Relaxed surfaces of CuVO3 (R-3)

Miller indices refer to the conventional cell with roughly a = 4.9 Å, c = 14.1 Å. A slab's termination, or an adsorbate's site, needn't be the most stable one. Unless it was free, the lattice is the bulk crystal's, which may come from another functional.

A (0001) slab with CO added as an adsorbate (CCu12O37V12), relaxed in r2SCAN+U with the first 18 atoms held:
62
Lattice="0 8.5422 0 -7.3978 4.2711 0 0 0 23.2195" pbc="T T F"
Cu -2.474 4.272 6.531
Cu -4.94 8.543 6.536
Cu -0.008 8.543 6.531
O -5.572 4.299 6.949
O -0.64 4.297 6.95
O -0.903 6.943 6.95
O -0.949 1.573 6.952
O -3.37 2.67 6.951
O -3.413 5.846 6.952
O -5.835 6.942 6.954
O -3.107 8.568 6.953
O -5.88 10.117 6.955
V -0.012 2.848 7.708
V -4.94 2.851 7.708
V -2.473 7.117 7.709
V -4.944 5.696 8.295
V -0.008 5.694 8.295
V -2.478 9.964 8.295
O -1.55 2.726 9.079
O -4.277 4.243 9.085
O -6.533 5.844 9.083
O -1.601 5.844 9.084
O -4.018 6.997 9.085
O -6.744 8.513 9.086
O -1.811 8.513 9.09
O -4.066 10.114 9.084
O -6.485 11.27 9.083
Cu -2.467 4.275 10.012
Cu -4.937 8.536 10.014
Cu -0.013 8.546 10.015
Cu -4.937 2.855 10.71
Cu -0.005 2.855 10.705
Cu -2.472 7.125 10.722
O -0.883 1.287 11.63
O -3.12 2.893 11.606
O -5.871 4.406 11.61
O -0.919 4.403 11.63
O -3.347 5.552 11.648
O -5.599 7.146 11.629
O -0.662 7.152 11.647
O -5.807 9.811 11.609
O -3.393 8.676 11.651
V -2.462 1.456 12.419
V -4.956 5.695 12.42
V -7.381 9.957 12.419
V -2.498 4.28 13.013
V -4.915 8.578 13.016
V -7.382 12.793 13.015
O -4.072 4.382 13.735
O -4.04 9.891 13.737
O -6.685 11.379 13.736
O -1.841 2.83 13.759
O -6.455 5.546 13.761
O -1.54 5.541 13.767
O -4.304 7.116 13.768
O -6.502 8.733 13.758
O -1.557 8.723 13.765
Cu -0.001 2.855 14.162
Cu -2.467 7.127 14.163
Cu -4.933 2.855 14.718
C -4.932 2.859 16.499
O -4.932 2.865 17.635
